Relaxed structures from a DFT study of an adlayer of CoCp on Al/Co-terminated CoAl(110)

They can include metastable forms and reference structures, such as a clean host or a free molecule. Learned potentials proposed many of the starting structures, and made any amorphous part.

A slab (Al56C20Co60H20, net moment 12.2 μB), relaxed in rev-vdW-DF2 with the first 56 atoms held:
156
Lattice="13.9062 0 0 -4.6354 11.472 0 0 0 25" pbc="T T F"
Al 0 0 6
Al 6.953 0 6
Co 4.635 0.819 6
Co 11.589 0.819 6
Al 2.318 1.639 6
Al 9.271 1.639 6
Co 0 2.458 6
Co 6.953 2.458 6
Al 4.635 3.278 6
Al 11.589 3.278 6
Co 2.318 4.097 6
Co 9.271 4.097 6
Al 0 4.917 6
Al 6.953 4.917 6
Co -2.318 5.736 6
Co 4.635 5.736 6
Al 2.318 6.555 6
Al 9.271 6.555 6
Co 0 7.375 6
Co 6.953 7.375 6
Al -2.318 8.194 6
Al 4.635 8.194 6
Co 2.318 9.014 6
Co 9.271 9.014 6
Al 0 9.833 6
Al 6.953 9.833 6
Co -2.318 10.653 6
Co 4.635 10.653 6
Al 3.477 0 8.007
Al 10.43 0 8.007
Co 1.159 0.819 8.007
Co 8.112 0.819 8.007
Al 5.794 1.639 8.007
Al 12.747 1.639 8.007
Co 3.477 2.458 8.007
Co 10.43 2.458 8.007
Al 1.159 3.278 8.007
Al 8.112 3.278 8.007
Co -1.159 4.097 8.007
Co 5.794 4.097 8.007
Al 3.477 4.917 8.007
Al 10.43 4.917 8.007
Co 1.159 5.736 8.007
Co 8.112 5.736 8.007
Al -1.159 6.555 8.007
Al 5.794 6.555 8.007
Co 3.477 7.375 8.007
Co 10.43 7.375 8.007
Al 1.159 8.194 8.007
Al 8.112 8.194 8.007
Co -1.159 9.014 8.007
Co 5.794 9.014 8.007
Al -3.477 9.833 8.007
Al 3.477 9.833 8.007
Co 1.159 10.653 8.007
Co 8.112 10.653 8.007
Al 0 0.007 10.02
Al 6.953 0.007 10.021
Co 4.645 0.809 10.012
Co 11.598 0.809 10.012
Al 2.324 1.649 10
Al 9.277 1.649 10.001
Co 0 2.458 10.035
Co 6.953 2.458 10.035
Al 4.629 3.267 10
Al 11.582 3.268 10.001
Co 2.308 4.107 10.012
Co 9.261 4.107 10.013
Al 0 4.91 10.021
Al 6.953 4.91 10.02
Co -2.305 5.723 10.007
Co 4.648 5.723 10.007
Al 2.33 6.563 9.98
Al 9.283 6.563 9.979
Co 0.006 7.357 10.003
Co 6.96 7.357 10.004
Al -2.318 8.195 10.015
Al 4.636 8.194 10.015
Co 2.312 9.031 10.003
Co 9.264 9.031 10.004
Al -0.012 9.826 9.98
Al 6.94 9.826 9.979
Co -2.33 10.666 10.007
Co 4.623 10.666 10.007
Co 3.477 2.458 11.924
Co 10.43 2.458 11.925
Co 3.448 7.353 11.911
Co 10.401 7.352 11.911
Co -1.13 9.036 11.911
Co 5.823 9.037 11.911
Co 1.158 0.825 11.991
Co 8.111 0.826 11.993
Co -1.158 4.091 11.993
Co 5.795 4.092 11.991
Co 1.176 5.744 11.972
Co 8.13 5.746 11.971
Co 1.141 10.645 11.972
Co 8.094 10.643 11.971
Al 3.469 0.008 12.116
Al 10.422 0.008 12.117
Al 3.484 4.909 12.116
Al 10.437 4.908 12.117
Al 1.159 8.194 12.094
Al 8.112 8.194 12.099
Al 5.781 1.645 12.226
Al 12.734 1.645 12.226
Al 1.172 3.272 12.226
Al 8.126 3.272 12.226
Al -1.192 6.603 12.168
Al 5.762 6.604 12.169
Al -3.445 9.785 12.169
Al 3.509 9.786 12.168
Co -0.053 5.029 13.759
Co 6.906 5.026 13.755
Co -4.589 11.364 13.755
Co 2.37 11.361 13.759
H -0.795 7.467 15.117
H 3.113 8.924 15.118
H 6.387 7.492 15.162
H 9.838 8.9 15.165
C -0.452 6.448 15.288
C 6.622 6.44 15.315
H 8.869 6.415 15.333
H 1.786 6.65 15.267
H 0.531 9.739 15.267
C 2.769 9.943 15.289
H 7.355 9.975 15.333
C 9.602 9.952 15.316
H 11.531 5.296 15.434
C 5.671 5.382 15.442
H 4.589 5.488 15.397
C 7.93 5.872 15.406
C 0.909 6.017 15.37
C 1.408 10.373 15.37
C 8.293 10.518 15.406
H -2.273 10.906 15.399
C -3.355 11.011 15.443
H 4.692 11.097 15.436
C -1.288 5.303 15.461
C 3.604 11.089 15.462
C 6.039 0.311 15.595
C 13.07 0.456 15.589
C 0.562 0.76 15.611
C 6.389 4.161 15.611
C 7.787 4.463 15.59
C 0.912 4.607 15.596
C 7.397 0.752 15.652
H 5.153 0.935 15.694
H 12.249 1.163 15.682
H 1.009 1.743 15.717
H 5.941 3.178 15.719
H 8.607 3.755 15.685
H 1.798 3.983 15.696
C -0.447 4.168 15.652
H 7.738 1.769 15.802
H -0.788 3.15 15.803

A slab (Al56C20Co60H20, net moment 12.2 μB), relaxed in rev-vdW-DF2 with the first 56 atoms held:
156
Lattice="13.9062 0 0 -4.6354 11.472 0 0 0 25" pbc="T T F"
Al 0 0 6
Al 6.953 0 6
Co 4.635 0.819 6
Co 11.589 0.819 6
Al 2.318 1.639 6
Al 9.271 1.639 6
Co 0 2.458 6
Co 6.953 2.458 6
Al 4.635 3.278 6
Al 11.589 3.278 6
Co 2.318 4.097 6
Co 9.271 4.097 6
Al 0 4.917 6
Al 6.953 4.917 6
Co -2.318 5.736 6
Co 4.635 5.736 6
Al 2.318 6.555 6
Al 9.271 6.555 6
Co 0 7.375 6
Co 6.953 7.375 6
Al -2.318 8.194 6
Al 4.635 8.194 6
Co 2.318 9.014 6
Co 9.271 9.014 6
Al 0 9.833 6
Al 6.953 9.833 6
Co -2.318 10.653 6
Co 4.635 10.653 6
Al 3.477 0 8.007
Al 10.43 0 8.007
Co 1.159 0.819 8.007
Co 8.112 0.819 8.007
Al 5.794 1.639 8.007
Al 12.747 1.639 8.007
Co 3.477 2.458 8.007
Co 10.43 2.458 8.007
Al 1.159 3.278 8.007
Al 8.112 3.278 8.007
Co -1.159 4.097 8.007
Co 5.794 4.097 8.007
Al 3.477 4.917 8.007
Al 10.43 4.917 8.007
Co 1.159 5.736 8.007
Co 8.112 5.736 8.007
Al -1.159 6.555 8.007
Al 5.794 6.555 8.007
Co 3.477 7.375 8.007
Co 10.43 7.375 8.007
Al 1.159 8.194 8.007
Al 8.112 8.194 8.007
Co -1.159 9.014 8.007
Co 5.794 9.014 8.007
Al -3.477 9.833 8.007
Al 3.477 9.833 8.007
Co 1.159 10.653 8.007
Co 8.112 10.653 8.007
Al 0 0.007 10.021
Al 6.953 0.007 10.021
Co 4.645 0.809 10.012
Co 11.598 0.809 10.012
Al 2.324 1.649 10.001
Al 9.277 1.649 10.001
Co 0 2.458 10.035
Co 6.953 2.458 10.035
Al 4.629 3.267 10
Al 11.582 3.267 10
Co 2.308 4.107 10.012
Co 9.261 4.107 10.012
Al 0 4.91 10.02
Al 6.953 4.91 10.02
Co -2.305 5.723 10.007
Co 4.649 5.723 10.007
Al 2.331 6.563 9.979
Al 9.283 6.562 9.98
Co 0.007 7.357 10.003
Co 6.959 7.357 10.003
Al -2.317 8.194 10.015
Al 4.636 8.194 10.015
Co 2.312 9.031 10.004
Co 9.265 9.031 10.004
Al -0.012 9.826 9.98
Al 6.941 9.826 9.98
Co -2.33 10.665 10.007
Co 4.623 10.665 10.007
Co 3.478 2.458 11.924
Co 10.431 2.458 11.924
Co 3.448 7.351 11.911
Co 10.402 7.352 11.911
Co -1.13 9.036 11.911
Co 5.823 9.035 11.911
Co 1.157 0.825 11.995
Co 8.111 0.824 11.994
Co -1.158 4.091 11.99
Co 5.795 4.09 11.991
Co 1.177 5.745 11.971
Co 8.13 5.745 11.971
Co 1.141 10.643 11.972
Co 8.094 10.644 11.972
Al 3.469 0.008 12.117
Al 10.422 0.008 12.117
Al 3.484 4.908 12.116
Al 10.437 4.908 12.116
Al 1.159 8.193 12.097
Al 8.112 8.193 12.096
Al 5.781 1.644 12.227
Al 12.734 1.644 12.226
Al 1.174 3.271 12.225
Al 8.126 3.27 12.224
Al -1.19 6.603 12.171
Al 5.762 6.602 12.171
Al -3.444 9.785 12.168
Al 3.509 9.784 12.167
Co -0.044 5.02 13.754
Co 6.907 5.019 13.755
Co -4.584 11.357 13.76
Co 2.368 11.357 13.758
H 2.941 8.875 15.119
H 10.014 8.899 15.108
H -0.576 7.473 15.178
H 6.259 7.451 15.166
C -0.333 6.422 15.323
H 1.914 6.414 15.333
C 6.558 6.415 15.315
H 8.803 6.524 15.309
H 7.45 9.768 15.263
H 0.43 9.882 15.293
C 2.677 9.917 15.292
C 9.692 9.924 15.285
H 4.587 5.342 15.422
C -1.275 5.355 15.445
H 11.549 5.453 15.405
C 0.98 5.863 15.406
C 7.899 5.926 15.393
C 1.354 10.448 15.385
C 8.341 10.382 15.368
H 4.682 10.921 15.412
H -2.267 11.035 15.435
C 3.598 10.998 15.45
C 5.674 5.302 15.455
C -3.355 11.051 15.462
C 13.002 0.319 15.599
C 6.093 0.383 15.603
C 7.481 0.722 15.642
C -0.548 4.139 15.604
C 6.465 4.127 15.619
C 0.848 4.452 15.581
C 7.842 4.511 15.581
C 0.463 0.73 15.657
H 12.128 0.96 15.703
H 5.254 1.068 15.71
H 6.079 3.12 15.734
H -0.988 3.152 15.705
H 1.674 3.749 15.667
H 8.702 3.85 15.666
H 0.826 1.74 15.813
H 7.901 1.713 15.781

A slab (Al56C20Co60H20, net moment 12.3 μB), relaxed in rev-vdW-DF2 with the first 56 atoms held:
156
Lattice="13.9062 0 0 -4.6354 11.472 0 0 0 25" pbc="T T F"
Al 0 0 6
Al 6.953 0 6
Co 4.635 0.819 6
Co 11.589 0.819 6
Al 2.318 1.639 6
Al 9.271 1.639 6
Co 0 2.458 6
Co 6.953 2.458 6
Al 4.635 3.278 6
Al 11.589 3.278 6
Co 2.318 4.097 6
Co 9.271 4.097 6
Al 0 4.917 6
Al 6.953 4.917 6
Co -2.318 5.736 6
Co 4.635 5.736 6
Al 2.318 6.555 6
Al 9.271 6.555 6
Co 0 7.375 6
Co 6.953 7.375 6
Al -2.318 8.194 6
Al 4.635 8.194 6
Co 2.318 9.014 6
Co 9.271 9.014 6
Al 0 9.833 6
Al 6.953 9.833 6
Co -2.318 10.653 6
Co 4.635 10.653 6
Al 3.477 0 8.007
Al 10.43 0 8.007
Co 1.159 0.819 8.007
Co 8.112 0.819 8.007
Al 5.794 1.639 8.007
Al 12.747 1.639 8.007
Co 3.477 2.458 8.007
Co 10.43 2.458 8.007
Al 1.159 3.278 8.007
Al 8.112 3.278 8.007
Co -1.159 4.097 8.007
Co 5.794 4.097 8.007
Al 3.477 4.917 8.007
Al 10.43 4.917 8.007
Co 1.159 5.736 8.007
Co 8.112 5.736 8.007
Al -1.159 6.555 8.007
Al 5.794 6.555 8.007
Co 3.477 7.375 8.007
Co 10.43 7.375 8.007
Al 1.159 8.194 8.007
Al 8.112 8.194 8.007
Co -1.159 9.014 8.007
Co 5.794 9.014 8.007
Al -3.477 9.833 8.007
Al 3.477 9.833 8.007
Co 1.159 10.653 8.007
Co 8.112 10.653 8.007
Al -0.001 0.006 10.022
Al 6.952 0.006 10.022
Co 4.645 0.809 10.012
Co 11.598 0.81 10.011
Al 2.323 1.649 10.002
Al 9.276 1.649 10.002
Co 0 2.458 10.035
Co 6.953 2.458 10.035
Al 4.63 3.267 10.001
Al 11.583 3.267 10.001
Co 2.308 4.107 10.011
Co 9.261 4.107 10.011
Al 0.001 4.91 10.02
Al 6.954 4.91 10.02
Co -2.305 5.722 10.007
Co 4.649 5.722 10.007
Al 2.331 6.562 9.978
Al 9.284 6.562 9.978
Co 0.007 7.358 10.004
Co 6.96 7.358 10.004
Al -2.317 8.194 10.016
Al 4.636 8.194 10.015
Co 2.311 9.03 10.003
Co 9.264 9.03 10.003
Al -0.012 9.826 9.979
Al 6.941 9.826 9.979
Co -2.33 10.666 10.007
Co 4.623 10.666 10.007
Co 3.478 2.459 11.924
Co 10.431 2.459 11.924
Co 3.445 7.349 11.91
Co 10.398 7.349 11.911
Co -1.126 9.039 11.911
Co 5.827 9.038 11.911
Co 1.154 0.824 11.995
Co 8.107 0.824 11.995
Co -1.155 4.092 11.991
Co 5.798 4.092 11.99
Co 1.179 5.749 11.973
Co 8.132 5.749 11.973
Co 1.14 10.64 11.976
Co 8.092 10.64 11.976
Al 3.471 0.011 12.116
Al 10.424 0.011 12.116
Al 3.482 4.906 12.115
Al 10.435 4.906 12.116
Al 1.159 8.194 12.102
Al 8.112 8.194 12.103
Al 5.781 1.641 12.227
Al 12.734 1.641 12.227
Al 1.174 3.273 12.224
Al 8.127 3.273 12.224
Al -1.192 6.606 12.165
Al 5.761 6.606 12.165
Al -3.442 9.781 12.16
Al 3.511 9.781 12.159
Co -0.041 5.042 13.754
Co 6.912 5.04 13.754
Co 2.373 11.331 13.76
Co 9.324 11.332 13.76
H -2.185 6.282 15.224
H 4.763 6.265 15.227
H 0.211 7.507 15.235
H 7.154 7.5 15.244
H 2.172 8.816 15.173
H 9.111 8.823 15.179
H -2.412 10.073 15.182
H 4.549 10.076 15.178
C -1.223 5.79 15.349
C 2.318 9.883 15.326
C 9.262 9.89 15.329
C -3.379 10.552 15.329
C 3.581 10.551 15.327
C 5.727 5.776 15.351
C 0.049 6.438 15.357
C 6.996 6.43 15.361
C 1.025 0.474 15.533
C 7.979 0.471 15.536
H 5.177 3.612 15.52
H 12.124 3.629 15.528
C -1.005 4.388 15.512
C 5.951 4.375 15.508
C 1.055 5.44 15.526
C 8.007 5.436 15.526
C 1.3 10.861 15.535
C 8.248 10.873 15.535
H 1.797 1.239 15.567
H 8.747 1.239 15.573
C 0.405 4.173 15.626
C 7.362 4.165 15.62
H 2.128 5.611 15.557
H 9.079 5.612 15.557
H 0.23 10.673 15.572
H 7.177 10.689 15.573
C 6.568 0.662 15.669
C 13.521 0.671 15.666
H 7.863 3.211 15.749
H 6.059 1.605 15.844
H 13.017 1.617 15.837
H 0.902 3.217 15.76

A slab (Al56C25Co61H25, net moment 15.3 μB), relaxed in rev-vdW-DF2 with the first 56 atoms held:
167
Lattice="13.9062 0 0 -4.6354 11.472 0 0 0 25" pbc="T T F"
Al 0 0 6
Al 6.953 0 6
Co 4.635 0.819 6
Co 11.589 0.819 6
Al 2.318 1.639 6
Al 9.271 1.639 6
Co 0 2.458 6
Co 6.953 2.458 6
Al 4.635 3.278 6
Al 11.589 3.278 6
Co 2.318 4.097 6
Co 9.271 4.097 6
Al 0 4.917 6
Al 6.953 4.917 6
Co -2.318 5.736 6
Co 4.635 5.736 6
Al 2.318 6.555 6
Al 9.271 6.555 6
Co 0 7.375 6
Co 6.953 7.375 6
Al -2.318 8.194 6
Al 4.635 8.194 6
Co 2.318 9.014 6
Co 9.271 9.014 6
Al 0 9.833 6
Al 6.953 9.833 6
Co -2.318 10.653 6
Co 4.635 10.653 6
Al 3.477 0 8.007
Al 10.43 0 8.007
Co 1.159 0.819 8.007
Co 8.112 0.819 8.007
Al 5.794 1.639 8.007
Al 12.747 1.639 8.007
Co 3.477 2.458 8.007
Co 10.43 2.458 8.007
Al 1.159 3.278 8.007
Al 8.112 3.278 8.007
Co -1.159 4.097 8.007
Co 5.794 4.097 8.007
Al 3.477 4.917 8.007
Al 10.43 4.917 8.007
Co 1.159 5.736 8.007
Co 8.112 5.736 8.007
Al -1.159 6.555 8.007
Al 5.794 6.555 8.007
Co 3.477 7.375 8.007
Co 10.43 7.375 8.007
Al 1.159 8.194 8.007
Al 8.112 8.194 8.007
Co -1.159 9.014 8.007
Co 5.794 9.014 8.007
Al -3.477 9.833 8.007
Al 3.477 9.833 8.007
Co 1.159 10.653 8.007
Co 8.112 10.653 8.007
Al 6.948 0.003 9.992
Co 4.625 0.814 10.019
Co 11.595 0.802 10
Al 2.321 1.63 10.031
Al 9.274 1.645 9.999
Co 0.013 2.446 10.006
Co 6.948 2.477 10
Al 4.63 3.272 9.97
Al 11.588 3.276 9.989
Co 2.326 4.08 10
Co 9.252 4.107 9.992
Al 0 4.92 10.006
Al 6.952 4.923 10.018
Co 4.647 5.723 10.007
Co -2.316 5.758 10.005
Al 2.317 6.553 9.998
Al 9.277 6.567 10.004
Co -0.013 7.392 10.022
Co 6.951 7.375 10.027
Al -2.316 8.202 10.032
Al 4.634 8.186 9.989
Co 2.301 9.016 9.994
Co 9.274 9.014 10.036
Al -0.006 9.839 10.021
Al 6.956 9.828 10.027
Co 4.652 10.649 9.988
Co -2.315 10.653 10.05
Al -4.633 11.466 9.999
Co 8.108 0.826 11.891
Co 10.436 2.466 11.913
Co -1.179 4.096 11.911
Co 1.165 5.744 11.908
Co 3.49 7.378 11.906
Co 1.157 0.813 11.993
Co 3.502 2.471 11.987
Co 5.764 4.08 11.957
Al 10.44 4.88 12.035
Co 8.111 5.739 11.983
Co 10.448 7.383 11.999
Co 5.782 9.01 11.997
Al 3.48 9.84 12.002
Co 1.13 10.646 11.97
Co 8.117 10.649 12.01
Al 5.807 1.623 12.069
Al 12.724 1.656 12.089
Al 1.128 3.334 12.138
Al 3.449 4.942 12.107
Co -1.142 9.041 12.05
Al 10.402 0.049 12.154
Al 8.141 3.25 12.193
Al -1.118 6.532 12.208
Al 5.777 6.564 12.216
Al 1.181 8.153 12.165
Al 8.091 8.196 12.175
Al -3.465 9.831 12.196
Al 3.485 0.01 12.36
Co 6.936 4.857 13.746
Co 2.223 1.847 13.769
Co 6.818 9.988 13.803
Co -2.15 8.114 13.972
Co 0.15 9.581 13.97
H 9.763 5.943 14.226
H 2.548 11.239 14.306
H 2.787 8.523 14.52
C 10.391 6.658 14.75
H 9.04 8.447 14.822
C 1.866 10.565 14.819
H 9.277 0.093 14.935
H -0.147 3.126 14.864
H 0.098 0.432 14.974
H 4.505 4.05 15.018
C 2.009 9.146 14.958
H 6.573 2.307 15.077
C 0.747 2.571 15.149
C 9.968 7.974 15.127
C 0.867 1.15 15.228
C 5.49 10.943 15.208
H 11.777 0.973 15.347
C 6.628 3.377 15.269
C 5.535 4.295 15.252
H -1.67 5.489 15.275
H 4.619 8.877 15.341
C -2.25 6.406 15.359
C 5.48 9.53 15.42
C 6.816 11.411 15.436
C 2.009 3.14 15.488
H 2.238 4.204 15.502
C 6.046 5.596 15.536
C 0.707 10.961 15.543
H 4.969 0.503 15.625
C 2.202 0.843 15.629
H 8.822 3.697 15.63
C 7.818 4.11 15.556
H 5.458 6.509 15.598
C 7.457 5.48 15.723
H -2.018 11.318 15.737
C 2.906 2.074 15.791
C 0.942 8.676 15.756
C 6.797 9.132 15.79
C 7.62 10.293 15.799
H 8.147 6.282 15.966
H 0.794 7.634 16.022
H 7.111 8.126 16.043
C -2.943 8.525 15.969
H 3.936 2.193 16.112
C -1.911 7.551 16.116
C 0.134 9.8 16.122
H 8.671 10.319 16.069
H -2.976 9.505 16.439
H -1.045 7.639 16.757
H -0.736 9.79 16.769

A slab (Al56C25Co61H25, net moment 16.2 μB), relaxed in rev-vdW-DF2 with the first 56 atoms held:
167
Lattice="13.9062 0 0 -4.6354 11.472 0 0 0 25" pbc="T T F"
Al 0 0 6
Al 6.953 0 6
Co 4.635 0.819 6
Co 11.589 0.819 6
Al 2.318 1.639 6
Al 9.271 1.639 6
Co 0 2.458 6
Co 6.953 2.458 6
Al 4.635 3.278 6
Al 11.589 3.278 6
Co 2.318 4.097 6
Co 9.271 4.097 6
Al 0 4.917 6
Al 6.953 4.917 6
Co -2.318 5.736 6
Co 4.635 5.736 6
Al 2.318 6.555 6
Al 9.271 6.555 6
Co 0 7.375 6
Co 6.953 7.375 6
Al -2.318 8.194 6
Al 4.635 8.194 6
Co 2.318 9.014 6
Co 9.271 9.014 6
Al 0 9.833 6
Al 6.953 9.833 6
Co -2.318 10.653 6
Co 4.635 10.653 6
Al 3.477 0 8.007
Al 10.43 0 8.007
Co 1.159 0.819 8.007
Co 8.112 0.819 8.007
Al 5.794 1.639 8.007
Al 12.747 1.639 8.007
Co 3.477 2.458 8.007
Co 10.43 2.458 8.007
Al 1.159 3.278 8.007
Al 8.112 3.278 8.007
Co -1.159 4.097 8.007
Co 5.794 4.097 8.007
Al 3.477 4.917 8.007
Al 10.43 4.917 8.007
Co 1.159 5.736 8.007
Co 8.112 5.736 8.007
Al -1.159 6.555 8.007
Al 5.794 6.555 8.007
Co 3.477 7.375 8.007
Co 10.43 7.375 8.007
Al 1.159 8.194 8.007
Al 8.112 8.194 8.007
Co -1.159 9.014 8.007
Co 5.794 9.014 8.007
Al -3.477 9.833 8.007
Al 3.477 9.833 8.007
Co 1.159 10.653 8.007
Co 8.112 10.653 8.007
Al 0.015 0.007 9.973
Al 6.959 0.008 10.025
Co 4.632 0.815 10.027
Co 11.595 0.803 10.002
Al 2.319 1.636 10.026
Al 9.268 1.637 10.019
Co 0.01 2.451 9.999
Co 6.95 2.461 10.034
Al 4.635 3.272 9.992
Al 11.581 3.275 9.987
Co 2.325 4.084 10.001
Co 9.256 4.104 10.002
Al -0.002 4.919 10.002
Al 6.954 4.919 10.021
Co 4.651 5.724 10.009
Co 11.58 5.752 10.003
Al 2.323 6.557 9.988
Al 9.272 6.565 9.975
Co -0.012 7.384 9.995
Co 6.953 7.377 10.03
Al -2.319 8.201 10.024
Al 4.627 8.186 10.001
Co 2.311 9.031 10.004
Co 9.274 9.019 10.035
Al -0.013 9.831 9.976
Al 6.951 9.828 10.012
Co 4.633 10.648 10.028
Co -2.32 10.653 10.031
Co 10.438 2.465 11.921
Co -1.192 4.088 11.898
Co 1.183 5.755 11.901
Co 3.475 7.367 11.918
Co 1.118 10.634 11.946
Co 8.158 10.673 11.941
Co 1.142 0.815 12.001
Co 8.084 0.8 12.042
Co 3.479 2.465 11.995
Co 5.79 4.096 11.977
Co 8.142 5.764 11.967
Co 10.42 7.366 11.978
Co -1.144 9.024 11.996
Co 5.795 9.015 11.983
Al 12.73 1.665 12.089
Al 1.113 3.339 12.124
Al 3.463 4.936 12.101
Al 10.432 4.892 12.094
Al -1.114 6.512 12.144
Al 1.175 8.165 12.074
Al 3.449 0.017 12.195
Al 10.413 0.036 12.161
Al 5.784 1.634 12.181
Al 8.144 3.259 12.19
Al 5.782 6.574 12.211
Al 8.115 8.19 12.21
Al -3.456 9.825 12.228
Al 3.482 9.801 12.189
Co 7.031 4.931 13.748
Co 6.993 9.933 13.714
Co 2.166 1.882 13.785
Co -2.22 8.026 13.774
Co 2.204 11.318 13.809
H 0.929 8.841 14.694
H 0.493 4.08 14.76
H 11.7 5.302 14.822
H 5.137 3.157 14.858
H -0.469 11.136 14.942
H 11.593 1.007 15.048
H 7.766 2.51 15.068
C 1.116 3.249 15.086
C -2.236 6.345 15.137
H 9.486 6.813 15.102
C 1.32 9.785 15.061
H 4.806 10.943 15.133
H -0.343 1.568 15.204
C 5.939 3.824 15.159
C 0.576 10.993 15.205
C 6.97 11.407 15.239
C 0.674 1.916 15.33
C 7.328 3.487 15.258
H 3.133 4.193 15.297
C 10.499 7.142 15.306
C 5.809 10.589 15.315
H 9.144 10.877 15.336
C 2.51 3.307 15.379
H -0.064 6.832 15.39
C -1.103 7.155 15.435
C 8.108 10.566 15.402
C 5.8 5.211 15.468
H 4.873 5.781 15.473
C 6.218 9.242 15.548
H 3.438 9.278 15.529
C 2.648 10.022 15.504
C 8.039 4.665 15.624
H 5.567 8.377 15.64
C 7.644 9.233 15.603
C 6.083 0.502 15.75
C -2.994 8.44 15.734
C 1.791 1.153 15.785
C 2.921 2.016 15.819
H 9.113 4.729 15.782
C 7.097 5.725 15.756
C -1.574 8.446 15.81
H 8.278 8.373 15.769
C 2.726 11.384 15.928
H 5.837 1.522 16.014
H -3.638 9.271 15.991
H 1.792 0.105 16.074
H 7.314 6.743 16.051
H -0.961 9.28 16.133
H 3.909 1.74 16.161
H 8.219 0.41 16.372

A slab (Al56C25Co61H25, net moment 15.7 μB), relaxed in rev-vdW-DF2 with the first 56 atoms held:
167
Lattice="13.9062 0 0 -4.6354 11.472 0 0 0 25" pbc="T T F"
Al 0 0 6
Al 6.953 0 6
Co 4.635 0.819 6
Co 11.589 0.819 6
Al 2.318 1.639 6
Al 9.271 1.639 6
Co 0 2.458 6
Co 6.953 2.458 6
Al 4.635 3.278 6
Al 11.589 3.278 6
Co 2.318 4.097 6
Co 9.271 4.097 6
Al 0 4.917 6
Al 6.953 4.917 6
Co -2.318 5.736 6
Co 4.635 5.736 6
Al 2.318 6.555 6
Al 9.271 6.555 6
Co 0 7.375 6
Co 6.953 7.375 6
Al -2.318 8.194 6
Al 4.635 8.194 6
Co 2.318 9.014 6
Co 9.271 9.014 6
Al 0 9.833 6
Al 6.953 9.833 6
Co -2.318 10.653 6
Co 4.635 10.653 6
Al 3.477 0 8.007
Al 10.43 0 8.007
Co 1.159 0.819 8.007
Co 8.112 0.819 8.007
Al 5.794 1.639 8.007
Al 12.747 1.639 8.007
Co 3.477 2.458 8.007
Co 10.43 2.458 8.007
Al 1.159 3.278 8.007
Al 8.112 3.278 8.007
Co -1.159 4.097 8.007
Co 5.794 4.097 8.007
Al 3.477 4.917 8.007
Al 10.43 4.917 8.007
Co 1.159 5.736 8.007
Co 8.112 5.736 8.007
Al -1.159 6.555 8.007
Al 5.794 6.555 8.007
Co 3.477 7.375 8.007
Co 10.43 7.375 8.007
Al 1.159 8.194 8.007
Al 8.112 8.194 8.007
Co -1.159 9.014 8.007
Co 5.794 9.014 8.007
Al -3.477 9.833 8.007
Al 3.477 9.833 8.007
Co 1.159 10.653 8.007
Co 8.112 10.653 8.007
Al 6.954 0.003 9.985
Co 4.624 0.81 10.016
Co 11.598 0.8 10.001
Al 2.32 1.631 10.033
Al 9.278 1.644 10
Co 0.012 2.446 10.003
Co 6.95 2.478 9.995
Al 4.626 3.27 9.981
Al 11.584 3.275 9.985
Co 2.324 4.08 10.001
Co 9.252 4.107 9.992
Al -0.001 4.922 10.004
Al 6.954 4.925 10.02
Co 4.647 5.721 10.009
Co -2.322 5.758 10.008
Al 2.32 6.554 9.997
Al 9.275 6.568 10.011
Co -0.009 7.394 10.023
Co 6.951 7.375 10.029
Al -2.315 8.203 10.035
Al 4.629 8.18 9.986
Co 2.299 9.016 9.993
Co 9.275 9.016 10.038
Al -0.008 9.835 10.022
Al 6.958 9.828 10.023
Co 4.654 10.646 9.988
Al -4.629 11.467 9.994
Co -2.313 10.652 10.052
Co 8.115 0.821 11.885
Co 10.441 2.469 11.916
Co -1.194 4.086 11.899
Co 1.177 5.752 11.904
Co 3.487 7.373 11.912
Co 1.152 0.809 11.999
Al 5.805 1.633 12.036
Co 3.481 2.458 12.002
Co 5.771 4.087 11.961
Co 8.107 5.74 11.996
Co 10.451 7.392 12.011
Co 5.779 9.002 11.979
Al 3.485 9.823 12.001
Co 1.143 10.652 11.957
Co 8.125 10.653 11.999
Al 12.726 1.655 12.09
Al 1.118 3.34 12.125
Al 3.456 4.936 12.11
Al 10.418 4.892 12.052
Co -1.138 9.037 12.065
Al 10.406 0.046 12.167
Al 8.146 3.245 12.184
Al -1.111 6.519 12.173
Al 5.78 6.558 12.224
Al 1.186 8.158 12.197
Al 8.098 8.194 12.185
Al -3.461 9.832 12.213
Al 3.473 0.016 12.349
Co 2.142 1.867 13.79
Co 6.966 4.812 13.768
Co 6.857 9.928 13.768
Co 0.147 9.721 13.95
Co -2.095 8.019 13.961
H 2.71 11.183 14.138
H 9.221 6.796 14.492
H 11.381 5.169 14.576
C 1.929 10.685 14.708
H 0.31 3.911 14.793
H -0.438 1.326 14.939
H 4.979 3.059 14.854
C 10.178 7.045 14.943
H 2.659 8.567 14.947
H 5.143 0.903 15.031
H 7.577 2.273 15.039
C 11.314 6.17 14.999
C 0.942 3.08 15.104
C 0.543 1.713 15.195
C 7.188 3.27 15.238
C 5.819 3.675 15.16
C 1.915 9.33 15.167
H 4.406 10.731 15.167
C 0.773 11.342 15.223
H 11.17 0.884 15.348
C 5.429 10.41 15.32
H 5.253 8.175 15.416
C 6.558 11.271 15.427
C 2.305 3.166 15.513
C 5.748 5.056 15.513
H 4.846 5.663 15.546
C 5.876 9.064 15.466
H 2.897 4.077 15.556
C 7.96 4.402 15.632
C 7.707 10.457 15.648
C 1.659 0.956 15.665
C -1.569 6.817 15.732
C 10.511 8.227 15.67
C 7.285 9.095 15.677
H 9.038 4.422 15.777
C 7.07 5.5 15.808
H 7.931 8.242 15.836
H 9.876 9.089 15.829
H 8.721 10.816 15.787
H -2.947 11.35 15.813
C 2.741 1.859 15.874
H -0.582 6.407 15.929
C 0.759 9.165 15.968
C 0.051 10.407 16.003
H 7.343 6.493 16.142
C -2.076 8.08 16.158
H 3.717 1.609 16.277
H 0.495 8.25 16.485
H -0.866 10.621 16.543
H -1.575 8.785 16.806
